Relaxed surfaces of BaSr4S5Sb10Sc10Zr10 (I4/m)

Miller indices refer to the conventional cell with roughly a = 9.5 Å, c = 21.6 Å. A slab's termination, or an adsorbate's site, needn't be the most stable one. Unless it was free, the lattice is the bulk crystal's, which may come from another functional.

A (001) slab with BaS5Sr4 beyond the crystal's formula (Ba2S10Sb10Sc10Sr8Zr10), relaxed in r2SCAN:
50
Lattice="9.4908 0 0 0 9.4908 0 0 0 26.6186" pbc="T T F"
Ba 0 0 7.734
Sr 5.71 1.918 7.938
Sr 1.918 3.781 7.938
Sr 7.573 5.71 7.938
Sr 3.781 7.573 7.938
S 2.93 0.966 7.962
S 8.525 2.93 7.962
S 4.745 4.745 7.974
S 0.966 6.561 7.962
S 6.561 8.525 7.962
Sc 2.846 0.947 10.629
Sc 8.543 2.846 10.629
Sc 4.745 4.745 10.641
Sc 0.947 6.645 10.629
Sc 6.645 8.543 10.629
Sb 0 0 11.11
Sb 5.695 1.899 11.144
Sb 1.899 3.796 11.144
Sb 7.591 5.695 11.144
Sb 3.796 7.591 11.144
Zr 4.745 0 13.309
Zr 7.598 0.95 13.304
Zr 0.95 1.893 13.304
Zr 3.795 2.852 13.314
Zr 6.638 3.795 13.314
Zr 0 4.745 13.309
Zr 2.852 5.696 13.314
Zr 5.696 6.638 13.314
Zr 8.541 7.598 13.304
Zr 1.893 8.541 13.304
Sb 2.846 0.949 15.474
Sb 8.541 2.846 15.474
Sb 4.745 4.745 15.509
Sb 0.949 6.645 15.474
Sb 6.645 8.541 15.474
Sc 0 0 15.978
Sc 5.693 1.899 15.99
Sc 1.899 3.798 15.99
Sc 7.591 5.693 15.99
Sc 3.798 7.591 15.99
S 0 0 18.644
Sr 2.828 0.965 18.681
S 5.711 1.816 18.656
Sr 8.526 2.828 18.681
S 1.816 3.78 18.656
S 7.675 5.711 18.656
Sr 0.965 6.663 18.681
S 3.78 7.675 18.656
Sr 6.663 8.526 18.681
Ba 4.745 4.745 18.885

A (001) slab with Ba2S10Sr6 beyond the crystal's formula (Ba4S20Sb20Sc20Sr14Zr20), relaxed in r2SCAN:
98
Lattice="9.4908 0 0 0 18.9816 0 0 0 26.6186" pbc="T T F"
Ba 0.184 9.413 7.622
Ba 9.485 0.024 7.719
Sr 5.708 1.873 7.932
Sr 1.927 3.866 7.891
Sr 7.411 5.752 7.888
Sr 5.713 11.328 7.891
Sr 1.914 13.324 7.932
Sr 7.579 15.174 7.942
Sr 3.783 17.064 7.949
S 2.909 0.96 7.99
S 8.51 2.93 7.997
S 8.544 12.389 7.99
S 4.764 14.24 7.995
S 0.955 16.089 7.986
S 6.572 17.986 7.984
S 4.745 4.582 8.065
S 0.753 6.482 8.07
S 6.755 8.61 8.061
S 2.917 10.64 8.071
Sc 2.841 0.947 10.633
Sc 8.532 2.858 10.619
Sc 4.72 4.772 10.581
Sc 0.964 6.638 10.569
Sc 6.624 8.54 10.562
Sc 2.877 10.418 10.576
Sc 8.553 12.332 10.615
Sc 4.753 14.233 10.642
Sc 0.947 16.14 10.646
Sc 6.641 18.032 10.645
Sb 9.485 0.013 11.109
Sb 1.891 3.798 11.143
Sb 7.568 5.698 11.149
Sb 3.799 7.591 11.097
Sb 0.021 9.484 11.099
Sb 5.707 11.383 11.142
Sb 7.593 15.178 11.15
Sb 5.687 1.911 11.154
Sb 1.905 13.284 11.153
Sb 3.798 17.078 11.153
Zr 4.745 0.005 13.309
Zr 7.591 0.964 13.303
Zr 0.941 1.903 13.308
Zr 3.784 2.862 13.316
Zr 6.624 3.808 13.326
Zr 9.483 4.756 13.304
Zr 2.84 5.706 13.313
Zr 5.684 6.644 13.331
Zr 8.552 7.592 13.288
Zr 1.905 8.53 13.305
Zr 4.754 9.48 13.315
Zr 7.612 10.429 13.293
Zr 0.962 11.374 13.303
Zr 3.804 12.334 13.311
Zr 6.645 13.272 13.316
Zr 0.001 14.231 13.31
Zr 2.852 15.18 13.322
Zr 5.697 16.121 13.321
Zr 8.539 17.096 13.297
Zr 1.893 18.037 13.296
Sb 2.841 0.952 15.465
Sb 8.529 2.853 15.477
Sb 4.724 4.752 15.519
Sb 0.946 6.646 15.522
Sb 6.669 8.538 15.47
Sb 2.854 10.438 15.476
Sb 8.55 12.325 15.464
Sb 4.751 14.223 15.509
Sb 0.947 16.14 15.466
Sb 6.643 18.04 15.469
Sc 9.483 0.003 15.976
Sc 5.683 1.904 16.003
Sc 1.869 3.818 16.043
Sc 3.781 7.598 16.05
Sc 0.025 9.464 16.038
Sc 5.704 11.378 16
Sc 1.904 13.289 15.986
Sc 7.595 15.186 15.973
Sc 3.799 17.078 15.973
Sc 7.613 5.696 16.057
S 1.828 3.597 18.548
S 3.992 7.754 18.549
S 5.693 1.847 18.629
S 7.481 5.626 18.557
S 0 9.654 18.554
S 5.726 11.306 18.622
S 1.837 13.276 18.628
S 7.664 15.231 18.634
S 3.79 17.129 18.632
S 9.473 18.978 18.624
Sr 2.831 0.912 18.687
Sr 8.523 2.908 18.728
Sr 6.825 8.484 18.731
Sr 2.819 10.37 18.728
Sr 8.528 12.363 18.686
Sr 0.962 16.154 18.669
Sr 6.657 18.043 18.677
Ba 4.752 14.212 18.9
Ba 4.561 4.823 18.997

A (001) slab with S10Sr8 beyond the crystal's formula (Ba2S20Sb20Sc20Sr16Zr20), relaxed in r2SCAN:
98
Lattice="9.4908 0 0 0 18.9816 0 0 0 26.6186" pbc="T T F"
Ba 9.488 0 7.732
Sr 5.71 1.941 7.94
Sr 1.927 3.779 7.936
Sr 7.623 5.822 7.885
Sr 3.662 7.647 7.881
Sr 5.833 11.332 7.872
Sr 1.87 13.156 7.874
Sr 7.562 15.202 7.922
Sr 3.777 17.039 7.929
S 2.931 0.954 7.982
S 8.519 2.941 7.987
S 4.757 4.766 8.005
S 4.734 14.214 7.993
S 0.97 16.04 7.979
S 6.554 18.028 7.979
S 0.979 6.492 8.066
S 6.462 8.476 8.064
S 3.034 10.502 8.062
S 8.514 12.491 8.056
Sc 2.844 0.946 10.638
Sc 8.545 2.851 10.629
Sc 4.752 4.76 10.63
Sc 0.944 6.678 10.579
Sc 6.669 8.551 10.568
Sc 2.83 10.434 10.567
Sc 8.55 12.308 10.571
Sc 4.739 14.22 10.619
Sc 0.943 16.123 10.621
Sc 6.639 18.032 10.636
Sb 5.693 1.906 11.148
Sb 7.6 5.706 11.146
Sb 0.005 9.496 11.094
Sb 5.702 11.381 11.141
Sb 1.892 13.272 11.133
Sb 7.586 15.176 11.142
Sb 3.792 17.071 11.137
Sb 9.486 18.975 11.11
Sb 1.904 3.808 11.156
Sb 3.795 7.604 11.151
Zr 7.594 0.945 13.304
Zr 0.951 1.888 13.297
Zr 3.795 2.857 13.321
Zr 6.643 3.801 13.314
Zr 0.006 4.752 13.319
Zr 2.856 5.71 13.323
Zr 5.703 6.65 13.317
Zr 8.549 7.61 13.315
Zr 1.895 8.556 13.321
Zr 4.751 9.498 13.318
Zr 7.603 10.445 13.313
Zr 0.949 11.387 13.318
Zr 3.797 12.34 13.301
Zr 6.633 13.282 13.306
Zr 9.486 14.229 13.301
Zr 2.85 15.17 13.298
Zr 5.688 16.117 13.304
Zr 8.533 17.077 13.302
Zr 1.889 18.017 13.295
Zr 4.74 18.974 13.3
Sb 2.841 0.938 15.463
Sb 8.543 2.839 15.47
Sb 4.75 4.752 15.509
Sb 0.954 6.656 15.481
Sb 6.651 8.551 15.476
Sb 2.853 10.455 15.486
Sb 8.534 12.346 15.478
Sb 4.74 14.231 15.524
Sb 0.95 16.123 15.468
Sb 6.636 18.021 15.473
Sc 5.691 1.894 15.99
Sc 1.901 3.8 15.98
Sc 7.597 5.695 15.982
Sc 3.802 7.604 15.997
Sc 0.007 9.507 16
Sc 5.686 11.419 16.047
Sc 3.801 17.049 16.04
Sc 9.485 18.967 15.989
Sc 1.915 13.293 16.052
Sc 7.567 15.176 16.051
S 5.718 1.805 18.631
S 1.815 3.791 18.637
S 7.682 5.699 18.639
S 3.776 7.687 18.64
S 0.011 9.512 18.626
S 5.722 11.236 18.562
S 1.711 13.225 18.556
S 7.774 15.251 18.554
S 3.766 17.235 18.552
S 9.479 18.961 18.613
Sr 2.818 0.966 18.683
Sr 8.526 2.804 18.679
Sr 0.969 6.688 18.69
Sr 6.674 8.525 18.697
Sr 2.876 10.571 18.745
Sr 8.403 12.395 18.746
Sr 1.083 16.08 18.737
Sr 6.614 17.905 18.734
Ba 4.748 4.746 18.886

A (001) slab with Ba2S8Sr8 beyond the crystal's formula (Ba4S18Sb20Sc20Sr16Zr20), relaxed in r2SCAN:
98
Lattice="9.4908 0 0 0 18.9816 0 0 0 26.6186" pbc="T T F"
Ba 0.001 0.008 7.72
Ba 0.017 9.428 7.705
Sr 5.702 1.922 7.927
Sr 1.899 3.85 7.885
Sr 7.562 5.712 7.892
Sr 3.778 7.574 7.899
Sr 5.716 11.401 7.929
Sr 1.914 13.265 7.928
Sr 7.578 15.184 7.936
Sr 3.779 17.074 7.936
S 2.915 0.998 7.973
S 8.524 2.934 7.983
S 4.75 4.749 7.993
S 6.556 8.524 7.977
S 2.926 10.458 7.975
S 8.536 12.384 7.966
S 4.745 14.238 7.98
S 0.965 16.054 7.968
S 6.564 18.013 7.968
Sc 2.841 0.959 10.625
Sc 8.544 2.856 10.619
Sc 4.741 4.754 10.631
Sc 6.652 8.534 10.615
Sc 2.842 10.422 10.612
Sc 8.55 12.321 10.623
Sc 4.746 14.236 10.641
Sc 0.945 16.135 10.627
Sc 6.647 18.03 10.625
Sc 0.947 6.651 10.723
Sb 0.001 0.002 11.108
Sb 5.693 1.899 11.139
Sb 1.897 3.789 11.132
Sb 7.577 5.691 11.134
Sb 3.811 7.597 11.141
Sb 0.001 9.5 11.104
Sb 5.697 11.387 11.145
Sb 1.9 13.283 11.141
Sb 7.592 15.18 11.144
Sb 3.795 17.084 11.144
Zr 4.746 0.001 13.309
Zr 7.597 0.951 13.298
Zr 0.949 1.893 13.309
Zr 3.793 2.844 13.311
Zr 6.628 3.788 13.311
Zr 9.477 4.745 13.3
Zr 2.848 5.693 13.311
Zr 5.697 6.636 13.326
Zr 8.539 7.6 13.292
Zr 1.898 8.543 13.308
Zr 4.759 9.491 13.318
Zr 7.608 10.448 13.307
Zr 0.952 11.392 13.308
Zr 3.796 12.343 13.309
Zr 6.639 13.285 13.32
Zr 0 14.235 13.31
Zr 2.851 15.184 13.312
Zr 5.695 16.128 13.316
Zr 8.541 17.089 13.303
Zr 1.894 18.033 13.307
Sb 2.845 0.953 15.478
Sb 8.539 2.85 15.474
Sb 4.745 4.736 15.514
Sb 0.935 6.64 15.478
Sb 6.66 8.545 15.485
Sb 2.848 10.447 15.487
Sb 8.543 12.337 15.479
Sb 4.745 14.235 15.51
Sb 0.95 16.134 15.475
Sb 6.645 18.037 15.474
Sc 3.798 7.585 15.896
Sc -0.001 0 15.978
Sc 5.686 1.915 15.996
Sc 1.904 3.814 16.006
Sc 7.584 5.702 16.003
Sc 0.005 9.482 15.988
Sc 5.692 11.38 16
Sc 1.904 13.277 15.994
Sc 7.589 15.187 15.994
Sc 3.8 17.083 15.992
S 0.001 -0.001 18.638
S 1.819 3.778 18.644
S 7.68 5.712 18.641
S 9.486 9.487 18.626
S 5.712 11.302 18.635
S 1.83 13.238 18.646
Sr 2.831 0.971 18.69
S 5.7 1.853 18.652
Sr 8.52 2.835 18.69
Sr 0.967 6.662 18.72
Sr 6.674 8.524 18.726
Sr 2.846 10.387 18.734
Sr 8.534 12.314 18.692
S 7.672 15.205 18.651
Sr 0.967 16.144 18.683
S 3.78 17.163 18.651
Sr 6.658 18.034 18.683
Ba 4.728 4.808 18.914
Ba 4.744 14.228 18.899

A (001) slab with Ba3S15Sb10Sc8Sr12Zr10 beyond the crystal's formula (Ba6S30Sb40Sc38Sr24Zr40), relaxed in r2SCAN:
178
Lattice="9.4908 0 0 0 18.9816 0 0 0 37.4372" pbc="T T F"
S 4.745 4.745 7.189
Ba 9.488 0.014 7.711
Ba 0.002 9.477 7.711
Sr 5.679 2.033 7.892
Sr 2.022 3.827 7.894
Sr 7.469 5.664 7.894
Sr 3.812 7.458 7.892
Sr 5.701 11.399 7.936
Sr 1.917 13.266 7.935
Sr 7.574 15.206 7.935
Sr 3.79 17.073 7.936
S 2.923 0.967 8.023
S 8.551 2.928 8.023
S 0.939 6.562 8.023
S 6.568 8.523 8.023
S 2.926 10.432 7.978
S 8.52 12.412 7.974
S 4.745 14.236 7.984
S 0.971 16.061 7.974
S 6.565 18.04 7.978
Sc 2.847 0.95 10.648
Sc 8.568 2.856 10.64
Sc 0.923 6.634 10.64
Sc 6.644 8.541 10.648
Sc 2.857 10.419 10.632
Sc 8.538 12.337 10.646
Sc 0.953 16.136 10.646
Sc 6.634 18.053 10.632
Sc 4.745 14.236 10.661
Sb 9.485 0.003 11.113
Sb 5.699 1.901 11.144
Sb 1.901 3.801 11.149
Sb 7.59 5.69 11.149
Sb 3.791 7.589 11.144
Sb 0.005 9.487 11.113
Sb 5.691 11.38 11.143
Sb 1.894 13.279 11.14
Sb 7.597 15.194 11.14
Sb 3.799 17.092 11.143
Zr 4.75 0.001 13.32
Zr 7.587 0.936 13.315
Zr 0.929 1.903 13.315
Zr 3.784 2.841 13.286
Zr 6.647 3.783 13.288
Zr 0 4.745 13.336
Zr 2.844 5.708 13.288
Zr 5.707 6.649 13.286
Zr 8.562 7.587 13.315
Zr 1.904 8.555 13.315
Zr 4.74 9.49 13.32
Zr 7.595 10.424 13.302
Zr 0.939 11.388 13.303
Zr 3.784 12.336 13.291
Zr 6.647 13.277 13.287
Zr 0 14.236 13.306
Zr 2.844 15.195 13.287
Zr 5.706 16.137 13.291
Zr 8.552 17.085 13.303
Zr 1.896 18.048 13.302
Sb 4.745 4.745 15.414
Sb 4.745 14.236 15.435
Sb 2.841 0.956 15.489
Sb 8.527 2.841 15.495
Sb 0.964 6.65 15.495
Sb 6.649 8.535 15.489
Sb 2.842 10.454 15.492
Sb 8.534 12.333 15.487
Sb 0.957 16.139 15.487
Sb 6.648 18.018 15.492
Sc 5.686 1.896 16.05
Sc 1.895 3.801 16.049
Sc 7.596 5.69 16.049
Sc 3.805 7.595 16.05
Sc 0 -0.001 16.06
Sc 0 9.492 16.06
Sc 5.692 11.386 16.063
Sc 1.894 13.295 16.066
Sc 7.597 15.178 16.066
Sc 3.799 17.086 16.063
S 9.49 0.001 18.719
Sr 2.831 0.981 18.719
S 5.709 1.811 18.719
Sr 8.509 2.833 18.719
S 1.811 3.78 18.719
Ba 4.745 4.745 18.719
S 7.68 5.711 18.719
Sr 0.982 6.658 18.719
S 3.782 7.68 18.719
Sr 6.66 8.51 18.719
S 0.001 9.489 18.719
Sr 2.833 10.471 18.719
S 5.71 11.3 18.719
Sr 8.511 12.321 18.719
S 1.81 13.272 18.719
Ba 4.745 14.236 18.719
S 7.681 15.2 18.719
Sr 0.979 16.151 18.719
S 3.78 17.172 18.719
Sr 6.658 18.002 18.719
Sc 0 -0.001 21.377
Sc 5.686 1.896 21.387
Sc 1.895 3.801 21.389
Sc 7.596 5.69 21.389
Sc 3.805 7.595 21.387
Sc 0 9.492 21.377
Sc 5.692 11.386 21.374
Sc 1.894 13.295 21.371
Sc 7.597 15.178 21.371
Sc 3.799 17.086 21.374
Sb 2.841 0.956 21.948
Sb 8.527 2.841 21.942
Sb 0.964 6.65 21.942
Sb 6.649 8.535 21.948
Sb 2.842 10.454 21.945
Sb 6.648 18.018 21.945
Sb 4.745 4.745 22.023
Sb 8.534 12.333 21.95
Sb 4.745 14.236 22.002
Sb 0.957 16.139 21.95
Zr 4.75 0.001 24.117
Zr 7.587 0.936 24.122
Zr 0.929 1.903 24.122
Zr 6.647 3.783 24.15
Zr 0 4.745 24.101
Zr 2.844 5.708 24.15
Zr 8.562 7.587 24.122
Zr 1.904 8.555 24.122
Zr 4.74 9.49 24.117
Zr 7.595 10.424 24.135
Zr 0.939 11.388 24.135
Zr 3.784 12.336 24.146
Zr 6.647 13.277 24.15
Zr 0 14.236 24.131
Zr 2.844 15.195 24.15
Zr 5.706 16.137 24.146
Zr 8.552 17.085 24.135
Zr 1.896 18.048 24.135
Zr 3.784 2.841 24.151
Zr 5.707 6.649 24.151
Sb 9.485 0.003 26.325
Sb 5.699 1.901 26.293
Sb 1.901 3.801 26.289
Sb 7.59 5.69 26.289
Sb 3.791 7.589 26.293
Sb 0.005 9.487 26.325
Sb 5.691 11.38 26.294
Sb 1.894 13.279 26.297
Sb 7.597 15.194 26.297
Sb 3.799 17.092 26.294
Sc 2.847 0.95 26.789
Sc 8.568 2.856 26.797
Sc 0.923 6.634 26.797
Sc 6.644 8.541 26.789
Sc 2.857 10.419 26.806
Sc 8.538 12.337 26.792
Sc 4.745 14.236 26.776
Sc 0.953 16.136 26.792
Sc 6.634 18.053 26.806
S 2.923 0.967 29.414
S 8.551 2.928 29.414
S 0.939 6.562 29.414
S 6.568 8.523 29.414
Sr 5.679 2.033 29.545
Sr 2.022 3.827 29.544
Sr 7.469 5.664 29.544
Sr 3.812 7.458 29.545
S 2.926 10.432 29.459
Sr 5.701 11.399 29.501
S 8.52 12.412 29.464
Sr 1.917 13.266 29.502
S 4.745 14.236 29.453
Sr 7.574 15.206 29.502
S 0.971 16.061 29.464
Sr 3.79 17.073 29.501
S 6.565 18.04 29.459
Ba 9.488 0.014 29.726
Ba 0.002 9.477 29.726
S 4.745 4.745 30.249
